Computed properties of SrBF4Br (F-43m)

This crystal was derived from SrBF4Cl (F-43m; itself a randomly generated crystal) by replacing Cl by Br.

Structure relaxed by PBE in the program ABINIT. Also run on that structure: the hybrid PBE0@PBE (GPAW) and LAK (VASP). Relaxed separately: the machine-learned potential SevenNet-0.

Computing times, on virtual CPUs of a shared server
Method | k-points | One run
PBE (ABINIT) | 6×6×6 | 1.8 min on 2 CPUs
LAK (VASP) | 6×6×6 | not given
PBE0@PBE (GPAW) | 3×3×3 | not given
SevenNet-0 | n/a | under 1 s on 1 CPU
One run is the wall time to compute the 7-atom cell from scratch, at fixed geometry with those k-points, plus any analysis of its bands, orbitals and charges, which differs between methods.

A machine-learned potential finds that this structure, once disturbed, distorts and gains at least 115 meV per atom. The formation energy's elemental references include the Br2 molecule.

Property | Method and value
Band gap (eV) | PBE gives 5.14, PBE0@PBE gives 7.24, LAK gives 5.97
Formation energy (eV/atom) | PBE gives −2.917, SevenNet-0 gives −2.864
Volume per atom (Å³) | PBE gives 15.76, SevenNet-0 gives 15.67
Harmonic-mean electron mass (m_e) | PBE gives 0.436, LAK gives 0.431

In PBE the gap is indirect; the valence edge is mainly Br p; the conduction edge is mainly Sr s, F s and Br s. Local-orbital PBEsol in the program SIESTA disagrees on the volume per atom, giving 14.45 Å³.

At 0 K, SevenNet-0 finds it unstable, with imaginary vibration at the zone centre (down to 38i cm⁻¹).

The crystal is cubic (F-43m). Its primitive cell in extended XYZ format, in Å:
7
Lattice="0 3.8062 3.8062 3.8062 0 3.8062 3.8062 3.8062 0" pbc="T T T"
B 1.903 1.903 1.903
F 1.086 1.086 1.086
F 1.086 2.72 2.72
F 2.72 1.086 2.72
F 2.72 2.72 1.086
Br 3.806 3.806 3.806
Sr 5.709 5.709 5.709